Relaxed surfaces of ScZr2N3 (Immm)

Miller indices refer to the conventional cell with roughly a = 3.2 Å, b = 4.6 Å, c = 9.8 Å. A slab's termination, or an adsorbate's site, needn't be the most stable one. Unless it was free, the lattice is the bulk crystal's, which may come from another functional.

A (103) slab (12 N, 4 Sc and 8 Zr atoms), relaxed in r2SCAN:
24
Lattice="4.5503 0 0 -2.2751 6.8361 0 0 0 21.8665" pbc="T T F"
N 0 2.29 7.509
N 2.275 4.573 7.505
N 0 6.832 7.524
Zr 0 0.028 7.633
Sc 2.275 2.287 7.597
Zr 0 4.553 7.635
N 0 0.004 9.714
N 2.275 2.27 9.711
N 0 4.607 9.747
Sc 2.275 0.048 9.848
Zr 0 2.287 9.84
Zr 2.275 4.545 9.851
Zr 0 0.058 12.015
Zr 2.275 2.315 12.026
Sc 0 4.554 12.018
N 0 6.831 12.119
N 0 2.332 12.156
N 2.275 4.598 12.153
Zr 2.275 0.049 14.232
Zr 2.275 4.574 14.234
Sc 0 2.315 14.269
N 0 4.606 14.342
N 0 0.029 14.361
N 2.275 2.312 14.358

A (103) slab with H added as an adsorbate (1 H, 24 N, 8 Sc and 16 Zr atoms), relaxed in r2SCAN with the first 24 atoms held:
49
Lattice="2.2751 6.8361 0 -9.1005 0 0 0 0 21.8665" pbc="T T F"
Sc -6.825 2.287 6.347
N -4.55 2.29 6.259
Sc -2.275 2.287 6.347
N 0 2.29 6.259
N -6.825 4.573 6.255
N -2.275 4.573 6.255
N -4.55 6.832 6.274
N 0 6.832 6.274
Zr -4.55 0.028 6.383
Zr 0 0.028 6.383
Zr -4.55 4.553 6.385
Zr 0 4.553 6.385
N -4.55 0.004 8.464
N 0 0.004 8.464
N -6.825 2.27 8.461
N -2.275 2.27 8.461
N -4.55 4.607 8.497
N 0 4.607 8.497
Sc -6.825 0.048 8.598
Sc -2.275 0.048 8.598
Zr -4.55 2.287 8.59
Zr 0 2.287 8.59
Zr -6.825 4.545 8.601
Zr -2.275 4.545 8.601
Zr -4.512 0.045 10.774
Zr -0.039 0.042 10.774
Zr -6.828 2.312 10.779
Zr -2.271 2.289 10.789
Sc -4.548 4.555 10.775
Sc -0.003 4.581 10.788
N -6.825 0.003 10.889
N -2.276 0.007 10.859
N -4.549 2.319 10.917
N 0.001 2.315 10.912
N -6.827 4.587 10.916
N -2.274 4.588 10.919
Zr -6.826 0.035 12.99
Sc -4.549 2.314 13.038
Sc -0.001 2.312 13.032
Zr -6.835 4.572 13.004
Zr -2.265 4.575 13.003
N -9.092 0.02 13.071
N -4.56 0.025 13.072
N -6.826 2.299 13.092
N -2.275 2.311 13.071
N -4.549 4.601 13.092
N -0.001 4.584 13.062
Zr -2.275 0.046 13.234
H 0.001 6.83 15.174

A (103) slab with H added as an adsorbate (1 H, 24 N, 8 Sc and 16 Zr atoms), relaxed in r2SCAN with the first 24 atoms held:
49
Lattice="2.2751 6.8361 0 -9.1005 0 0 0 0 21.8665" pbc="T T F"
Sc -6.825 2.287 6.347
N -4.55 2.29 6.259
Sc -2.275 2.287 6.347
N 0 2.29 6.259
N -6.825 4.573 6.255
N -2.275 4.573 6.255
N -4.55 6.832 6.274
N 0 6.832 6.274
Zr -4.55 0.028 6.383
Zr 0 0.028 6.383
Zr -4.55 4.553 6.385
Zr 0 4.553 6.385
N -4.55 0.004 8.464
N 0 0.004 8.464
N -6.825 2.27 8.461
N -2.275 2.27 8.461
N -4.55 4.607 8.497
N 0 4.607 8.497
Sc -6.825 0.048 8.598
Sc -2.275 0.048 8.598
Zr -4.55 2.287 8.59
Zr 0 2.287 8.59
Zr -6.825 4.545 8.601
Zr -2.275 4.545 8.601
Zr -4.549 0.05 10.77
Zr -0.003 0.065 10.777
Zr -6.855 2.311 10.792
Zr -2.245 2.316 10.792
Sc 0.001 4.536 10.788
Sc -4.554 4.552 10.775
N -6.827 0.001 10.892
N -2.275 0.008 10.887
N -4.55 2.32 10.902
N 0 2.319 10.902
N -6.828 4.588 10.917
N -2.275 4.593 10.918
Zr -6.832 0.042 13.006
Zr -2.271 0.042 13.003
Sc -4.551 2.314 13.024
Zr -6.832 4.566 13.004
Zr -2.271 4.571 13.006
N -4.55 0.026 13.098
N -0.001 0 13.066
N -6.805 2.299 13.054
N -2.297 2.312 13.054
N -4.552 4.598 13.09
N 0.001 4.629 13.062
Sc -0.002 2.314 13.278
H 0.004 2.316 15.186

A (010) slab (12 N, 4 Sc and 8 Zr atoms), relaxed in r2SCAN:
24
Lattice="3.218 0 0 0 9.6813 0 0 0 21.8254" pbc="T T F"
N 1.609 1.616 7.521
N 1.609 4.841 7.459
N 1.609 8.065 7.521
Sc 0 0 7.593
Zr 0 3.227 7.6
Zr 0 6.454 7.6
N 0 0 9.723
N 0 3.264 9.67
N 0 6.418 9.67
Zr 1.609 1.603 9.842
Sc 1.609 4.841 9.807
Zr 1.609 8.079 9.842
Sc 0 0 12.019
Zr 0 3.238 11.983
Zr 0 6.443 11.983
N 1.609 4.841 12.103
N 1.609 1.577 12.155
N 1.609 8.104 12.155
Zr 1.609 1.614 14.225
Sc 1.609 4.841 14.233
Zr 1.609 8.068 14.225
N 0 3.225 14.304
N 0 6.457 14.304
N 0 0 14.366

A (010) slab with H added as an adsorbate (1 H, 24 N, 8 Sc and 16 Zr atoms), relaxed in r2SCAN with the first 24 atoms held:
49
Lattice="6.436 0 0 0 9.6813 0 0 0 21.8254" pbc="T T F"
N 1.609 4.841 6.209
N 4.827 4.841 6.209
Sc 0 0 6.343
Sc 3.218 0 6.343
N 1.609 1.616 6.271
N 4.827 1.616 6.271
N 1.609 8.065 6.271
N 4.827 8.065 6.271
Zr 0 3.227 6.35
Zr 3.218 3.227 6.35
Zr 0 6.454 6.35
Zr 3.218 6.454 6.35
N 0 3.264 8.42
N 3.218 3.264 8.42
N 0 6.418 8.42
N 3.218 6.418 8.42
N 0 0 8.473
N 3.218 0 8.473
Zr 1.609 1.603 8.592
Zr 4.827 1.603 8.592
Sc 1.609 4.841 8.557
Sc 4.827 4.841 8.557
Zr 1.609 8.079 8.592
Zr 4.827 8.079 8.592
Zr 0 6.44 10.735
Zr 3.218 6.44 10.735
Sc 0.021 0.029 10.786
Sc 3.197 0.029 10.786
Zr 0.015 3.224 10.751
Zr 3.203 3.224 10.751
N 1.609 1.595 10.89
N 4.827 1.587 10.916
N 1.609 4.839 10.863
N 4.827 4.839 10.857
N 1.609 8.103 10.912
N 4.827 8.102 10.902
Zr 4.827 1.62 12.998
N 3.225 3.232 13.025
N 6.429 3.232 13.025
Sc 1.609 4.839 13.001
Sc 4.827 4.843 12.988
N 0.001 6.466 13.042
N 3.217 6.466 13.042
Zr 1.609 8.074 12.988
Zr 4.827 8.078 12.968
N 3.23 9.676 13.075
N 6.424 9.676 13.075
Zr 1.609 1.627 13.197
H 1.609 1.588 15.149

A (010) slab with H added as an adsorbate (1 H, 24 N, 8 Sc and 16 Zr atoms), relaxed in r2SCAN with the first 24 atoms held:
49
Lattice="6.436 0 0 0 9.6813 0 0 0 21.8254" pbc="T T F"
N 1.609 4.841 6.209
N 4.827 4.841 6.209
Sc 0 0 6.343
Sc 3.218 0 6.343
N 1.609 1.616 6.271
N 4.827 1.616 6.271
N 1.609 8.065 6.271
N 4.827 8.065 6.271
Zr 0 3.227 6.35
Zr 3.218 3.227 6.35
Zr 0 6.454 6.35
Zr 3.218 6.454 6.35
N 0 3.264 8.42
N 3.218 3.264 8.42
N 0 6.418 8.42
N 3.218 6.418 8.42
N 0 0 8.473
N 3.218 0 8.473
Zr 1.609 1.603 8.592
Zr 4.827 1.603 8.592
Sc 1.609 4.841 8.557
Sc 4.827 4.841 8.557
Zr 1.609 8.079 8.592
Zr 4.827 8.079 8.592
Zr 0 6.442 10.723
Zr 3.218 6.438 10.725
Sc 0 0.015 10.789
Sc 3.218 0.037 10.794
Zr 0 3.237 10.751
Zr 3.218 3.21 10.755
N 1.613 4.84 10.848
N 4.823 4.84 10.848
N 1.617 8.099 10.896
N 4.819 8.099 10.896
N 1.612 1.589 10.957
N 4.824 1.589 10.957
N 0 3.316 12.929
Sc 1.607 4.845 12.978
Sc 4.829 4.845 12.978
N 0 6.467 13.037
N 3.218 6.462 13.029
Zr 1.606 8.066 12.965
Zr 4.83 8.066 12.965
N 0 9.595 12.973
N 3.218 0.002 13.147
Zr 1.555 1.624 13.118
Zr 4.881 1.624 13.118
N 3.218 3.222 13.08
H 0 1.63 14.71

A (103) slab (15 N, 5 Sc and 10 Zr atoms), relaxed in r2SCAN:
30
Lattice="4.5503 0 0 -2.2751 6.8361 0 0 0 24.1451" pbc="T T F"
N 2.275 0.009 7.525
N 0 2.301 7.494
N 2.275 4.565 7.484
Zr 0 0.035 7.632
Sc 2.275 2.295 7.589
Zr 0 4.549 7.618
N 0 0.009 9.771
Sc 2.275 0.032 9.824
Zr 0 2.278 9.804
N 2.275 2.284 9.769
N 0 4.596 9.787
Zr 2.275 4.582 9.801
Zr 0 0.022 12.037
N 2.275 0.001 12.041
N 0 2.329 12.104
Zr 2.275 2.308 12.109
Sc 0 4.583 12.073
N 2.275 4.583 12.073
Zr 2.275 0.052 14.341
Sc 0 2.299 14.321
Zr 2.275 4.584 14.344
N 0 0.046 14.377
N 2.275 2.321 14.374
N 0 4.57 14.358
Zr 2.275 2.296 16.514
Zr 0 4.618 16.527
Sc 0 0.035 16.556
N 0 2.322 16.62
N 2.275 0.029 16.651
N 2.275 4.601 16.661

A (103) slab with N6Zr4 beyond the crystal's formula (30 N, 8 Sc and 20 Zr atoms), relaxed in r2SCAN:
58
Lattice="7.2047 0 0 2.8738 8.6349 0 0 0 24.1451" pbc="T T F"
N 5.08 0.707 7.522
N 7.924 2.163 7.533
Sc 2.9 1.435 7.604
Zr 5.802 2.939 7.589
N 3.618 3.44 7.62
Zr 1.597 4.376 7.604
N 6.69 4.954 7.57
N 9.191 6.539 7.553
Zr 7.103 7.134 7.593
N 5.079 8.058 7.594
Zr 2.905 8.532 7.588
N 5.807 2.866 9.724
N 1.493 4.317 9.725
N 7.206 7.184 9.739
N 2.887 8.612 9.691
Zr 5.054 0.704 9.802
N 2.897 1.433 9.791
Sc 0.772 2.152 9.791
Zr 3.658 3.644 9.798
Zr 6.465 5.046 9.802
Sc 2.224 6.447 9.79
Zr 5.012 7.854 9.783
N 4.347 5.742 9.922
Zr 2.891 8.619 11.998
N 5.057 0.713 12.075
Zr 2.902 1.422 12.076
N 0.726 2.164 12.053
Sc 5.785 2.87 12.073
N 3.641 3.576 12.092
Zr 1.465 4.319 12.069
N 6.514 5.028 12.07
Zr 4.349 5.756 12.147
N 9.355 6.471 12.058
Sc 7.222 7.188 12.073
N 5.09 7.904 12.087
N 2.893 8.633 14.224
Zr 5.106 0.694 14.343
Zr 0.708 2.096 14.347
Zr 6.517 5.036 14.343
N 2.873 1.423 14.42
N 5.764 2.874 14.421
Sc 3.594 3.589 14.355
N 1.47 4.307 14.355
Zr 2.228 6.521 14.363
N 7.239 7.191 14.407
Sc 5.016 7.929 14.355
N 4.353 5.763 14.454
Zr 2.77 1.364 16.542
N 7.953 2.3 16.525
Sc 1.467 4.305 16.541
N 4.881 0.786 16.575
Zr 5.769 2.802 16.556
N 3.647 3.577 16.612
N 6.491 5.033 16.623
Zr 4.336 5.843 16.557
N 2.161 6.318 16.551
Zr 7.342 7.241 16.552
N 5.254 7.836 16.592

A (103) slab with N3Sc beyond the crystal's formula (30 N, 10 Sc and 18 Zr atoms), relaxed in r2SCAN:
58
Lattice="7.2047 0 0 2.8738 8.6349 0 0 0 24.1451" pbc="T T F"
N 9.359 6.489 7.537
Zr 0.039 0.109 7.604
N 5.082 0.558 7.614
Sc 3.012 1.488 7.593
N 0.931 2.072 7.579
N 3.406 3.685 7.625
Zr 8.554 4.197 7.601
N 6.538 5.174 7.634
Sc 4.302 5.686 7.58
Zr 7.227 7.185 7.609
N 5.073 7.909 7.559
N 0.045 0.007 9.714
N 8.633 4.296 9.728
N 4.31 5.758 9.732
Zr 5.113 0.793 9.782
N 2.922 1.434 9.765
Sc 7.923 2.164 9.808
Zr 3.663 3.575 9.76
Zr 6.442 4.961 9.782
Sc 2.182 6.457 9.811
N 7.225 7.189 9.762
Zr 5.055 7.92 9.823
N 5.78 2.875 9.917
N 9.353 6.472 12.043
Zr 0.011 0.007 12.058
N 5.057 0.704 12.078
Zr 2.937 1.428 12.069
N 0.761 2.151 12.068
Sc 5.785 2.87 12.073
N 3.605 3.59 12.077
Zr 8.634 4.313 12.076
N 6.514 5.037 12.067
Zr 4.355 5.733 12.087
Sc 7.222 7.188 12.073
N 5.092 7.903 12.102
N 5.791 2.866 14.228
Sc 3.648 3.577 14.337
Zr 2.185 6.455 14.322
Sc 5.058 7.919 14.335
Zr 5.129 0.78 14.363
N 2.938 1.445 14.417
Zr 7.908 2.166 14.385
N 1.444 4.306 14.38
Zr 6.458 4.947 14.363
N 4.321 5.734 14.431
N 7.22 7.186 14.383
N 2.93 8.617 14.413
N 5.033 0.566 16.511
Zr 3.017 1.544 16.544
N 0.96 2.055 16.52
N 6.489 5.183 16.531
Zr 4.327 5.631 16.541
Zr 7.217 7.191 16.536
Sc 0.064 0.054 16.565
N 3.435 3.668 16.567
Sc 8.559 4.253 16.553
N 2.167 6.466 16.586
N 5.086 7.886 16.608

A (103) slab with NScZr2 beyond the crystal's formula (28 N, 10 Sc and 20 Zr atoms), relaxed in r2SCAN:
58
Lattice="7.2047 0 0 2.8738 8.6349 0 0 0 24.1451" pbc="T T F"
N 5.035 0.731 7.457
N 0.74 2.158 7.509
N 6.496 5.022 7.463
N 2.192 6.456 7.504
N 5.063 7.906 7.517
Sc 2.858 1.327 7.573
Zr 5.87 2.817 7.596
Zr 8.581 4.36 7.597
Sc 4.38 5.851 7.575
Zr 7.24 7.199 7.624
Zr 2.868 8.616 7.636
Zr 5.074 0.723 9.793
N 2.893 1.42 9.777
Sc 0.759 2.158 9.821
N 5.806 2.86 9.792
Zr 3.612 3.593 9.834
N 1.463 4.312 9.769
Zr 6.504 5.011 9.788
N 4.331 5.766 9.777
Sc 2.189 6.451 9.82
N 7.231 7.186 9.801
Zr 5.043 7.911 9.82
N 2.894 8.623 9.785
Zr 1.447 4.315 12.046
N 2.159 6.474 12.037
N 5.068 0.711 12.071
Zr 2.92 1.425 12.099
N 0.73 2.156 12.061
Sc 5.785 2.87 12.073
N 3.636 3.585 12.084
N 6.503 5.029 12.074
Zr 4.353 5.746 12.091
Sc 7.222 7.188 12.073
N 5.081 7.901 12.108
Zr 2.887 8.63 12.054
Zr 0.754 2.148 14.311
Sc 3.607 3.583 14.324
Zr 2.197 6.464 14.325
N 7.214 7.189 14.344
Sc 5.051 7.924 14.325
Zr 5.067 0.729 14.357
N 2.903 1.428 14.376
N 5.765 2.88 14.354
N 1.474 4.321 14.369
Zr 6.497 5.017 14.352
N 4.346 5.752 14.36
N 2.909 8.609 14.368
Zr 2.99 1.38 16.548
Zr 5.701 2.924 16.55
Zr 4.372 5.759 16.509
Zr 7.204 7.176 16.521
N 3.626 3.582 16.636
Sc 1.509 4.414 16.572
N 2.177 6.47 16.628
N 5.048 7.919 16.641
Sc 2.86 8.524 16.57
N 5.075 0.719 16.682
N 6.536 5.01 16.688

A (103) slab with OH added as an adsorbate (1 H, 24 N, 1 O, 8 Sc and 16 Zr atoms), relaxed in r2SCAN with the first 24 atoms held:
50
Lattice="2.2751 6.8361 0 -9.1005 0 0 0 0 21.8665" pbc="T T F"
Sc -6.825 2.287 6.347
N -4.55 2.29 6.259
Sc -2.275 2.287 6.347
N 0 2.29 6.259
N -6.825 4.573 6.255
N -2.275 4.573 6.255
N -4.55 6.832 6.274
N 0 6.832 6.274
Zr -4.55 0.028 6.383
Zr 0 0.028 6.383
Zr -4.55 4.553 6.385
Zr 0 4.553 6.385
N -4.55 0.004 8.464
N 0 0.004 8.464
N -6.825 2.27 8.461
N -2.275 2.27 8.461
N -4.55 4.607 8.497
N 0 4.607 8.497
Sc -6.825 0.048 8.598
Sc -2.275 0.048 8.598
Zr -4.55 2.287 8.59
Zr 0 2.287 8.59
Zr -6.825 4.545 8.601
Zr -2.275 4.545 8.601
Zr -9.062 0.042 10.772
Zr -4.588 0.04 10.771
Zr -6.821 2.285 10.787
Zr -2.277 2.309 10.775
Sc -4.552 4.583 10.786
Sc 0.002 4.557 10.77
N -6.826 0.01 10.898
N -2.275 0.003 10.892
N -4.548 2.315 10.909
N 0.001 2.318 10.913
N -6.824 4.585 10.915
N -2.276 4.585 10.911
Zr -2.277 0.033 12.988
Sc -4.548 2.314 13.02
Sc 0 2.314 13.023
Zr -6.817 4.567 12.992
Zr -2.283 4.569 12.994
N -4.535 0.018 13.066
N -0.013 0.021 13.072
N -6.825 2.321 13.061
N -2.275 2.299 13.092
N -4.549 4.575 13.064
N 0.001 4.597 13.096
Zr -6.823 0.041 13.313
O -6.807 0.031 15.295
H -7.18 0.067 16.171

A (103) slab with OH added as an adsorbate (1 H, 24 N, 1 O, 8 Sc and 16 Zr atoms), relaxed in r2SCAN with the first 24 atoms held:
50
Lattice="2.2751 6.8361 0 -9.1005 0 0 0 0 21.8665" pbc="T T F"
Sc -6.825 2.287 6.347
N -4.55 2.29 6.259
Sc -2.275 2.287 6.347
N 0 2.29 6.259
N -6.825 4.573 6.255
N -2.275 4.573 6.255
N -4.55 6.832 6.274
N 0 6.832 6.274
Zr -4.55 0.028 6.383
Zr 0 0.028 6.383
Zr -4.55 4.553 6.385
Zr 0 4.553 6.385
N -4.55 0.004 8.464
N 0 0.004 8.464
N -6.825 2.27 8.461
N -2.275 2.27 8.461
N -4.55 4.607 8.497
N 0 4.607 8.497
Sc -6.825 0.048 8.598
Sc -2.275 0.048 8.598
Zr -4.55 2.287 8.59
Zr 0 2.287 8.59
Zr -6.825 4.545 8.601
Zr -2.275 4.545 8.601
Zr -4.523 0.041 10.77
Zr -0.006 0.034 10.771
Zr -6.819 2.339 10.782
Zr -2.275 2.283 10.784
Sc -4.572 4.555 10.786
Sc 0.001 4.56 10.778
N -6.816 0.008 10.885
N -2.269 0.002 10.929
N -4.548 2.318 10.928
N 0.005 2.309 10.886
N -2.29 4.578 10.899
N -6.827 4.59 10.954
N -0.072 4.527 12.943
Zr -6.817 0.042 12.984
N -9.01 0.097 12.965
Sc -4.548 2.315 13.043
Sc 0.002 2.315 12.994
Zr -2.265 4.554 12.98
N -4.522 0.004 13.114
N -6.822 2.326 13.109
N -2.272 2.278 13.109
Zr -6.885 4.61 13.131
N -4.57 4.614 13.117
Zr 0.041 6.816 13.149
O 1.073 5.712 14.889
H 1.674 6.307 15.352

A (010) slab with OH added as an adsorbate (1 H, 24 N, 1 O, 8 Sc and 16 Zr atoms), relaxed in r2SCAN with the first 24 atoms held:
50
Lattice="6.436 0 0 0 9.6813 0 0 0 21.8254" pbc="T T F"
N 1.609 4.841 6.209
N 4.827 4.841 6.209
Sc 0 0 6.343
Sc 3.218 0 6.343
N 1.609 1.616 6.271
N 4.827 1.616 6.271
N 1.609 8.065 6.271
N 4.827 8.065 6.271
Zr 0 3.227 6.35
Zr 3.218 3.227 6.35
Zr 0 6.454 6.35
Zr 3.218 6.454 6.35
N 0 3.264 8.42
N 3.218 3.264 8.42
N 0 6.418 8.42
N 3.218 6.418 8.42
N 0 0 8.473
N 3.218 0 8.473
Zr 1.609 1.603 8.592
Zr 4.827 1.603 8.592
Sc 1.609 4.841 8.557
Sc 4.827 4.841 8.557
Zr 1.609 8.079 8.592
Zr 4.827 8.079 8.592
Zr 0.016 3.224 10.749
Zr 3.203 3.224 10.748
Zr 3.22 6.441 10.731
Zr 6.434 6.441 10.732
Sc 0.024 0.03 10.785
Sc 3.195 0.03 10.784
N 1.609 1.596 10.926
N 4.828 1.586 10.91
N 1.609 4.841 10.858
N 4.827 4.838 10.854
N 1.609 8.102 10.906
N 4.827 8.102 10.901
Zr 4.829 1.618 12.982
N 3.233 3.237 13.018
N 6.422 3.238 13.019
Sc 1.609 4.841 12.987
Sc 4.827 4.839 12.982
N 0.002 6.465 13.044
N 3.216 6.465 13.044
Zr 1.608 8.073 12.977
Zr 4.826 8.077 12.964
N 3.232 9.673 13.076
N 6.421 9.669 13.075
Zr 1.612 1.626 13.272
O 1.609 1.628 15.258
H 1.412 1.739 16.182

A (010) slab with OH added as an adsorbate (1 H, 24 N, 1 O, 8 Sc and 16 Zr atoms), relaxed in r2SCAN with the first 24 atoms held:
50
Lattice="6.436 0 0 0 9.6813 0 0 0 21.8254" pbc="T T F"
N 1.609 4.841 6.209
N 4.827 4.841 6.209
Sc 0 0 6.343
Sc 3.218 0 6.343
N 1.609 1.616 6.271
N 4.827 1.616 6.271
N 1.609 8.065 6.271
N 4.827 8.065 6.271
Zr 0 3.227 6.35
Zr 3.218 3.227 6.35
Zr 0 6.454 6.35
Zr 3.218 6.454 6.35
N 0 3.264 8.42
N 3.218 3.264 8.42
N 0 6.418 8.42
N 3.218 6.418 8.42
N 0 0 8.473
N 3.218 0 8.473
Zr 1.609 1.603 8.592
Zr 4.827 1.603 8.592
Sc 1.609 4.841 8.557
Sc 4.827 4.841 8.557
Zr 1.609 8.079 8.592
Zr 4.827 8.079 8.592
Zr 0 3.236 10.748
Zr 0 6.443 10.719
Zr 3.218 6.439 10.721
Sc 0 0.02 10.782
Sc 3.218 0.038 10.794
Zr 3.218 3.205 10.759
N 1.614 4.84 10.844
N 4.822 4.84 10.844
N 1.618 8.098 10.894
N 4.818 8.098 10.894
N 1.613 1.589 10.964
N 4.823 1.589 10.964
N 0 3.335 12.932
Sc 1.607 4.85 12.969
Sc 4.829 4.85 12.969
N 0 6.468 13.036
N 3.218 6.462 13.028
Zr 1.605 8.065 12.962
Zr 4.831 8.065 12.962
N 0 9.59 12.959
N 3.218 0.005 13.147
Zr 1.558 1.614 13.133
Zr 4.878 1.614 13.133
N 3.218 3.213 13.089
O 0 1.564 14.879
H 0 2.411 15.342
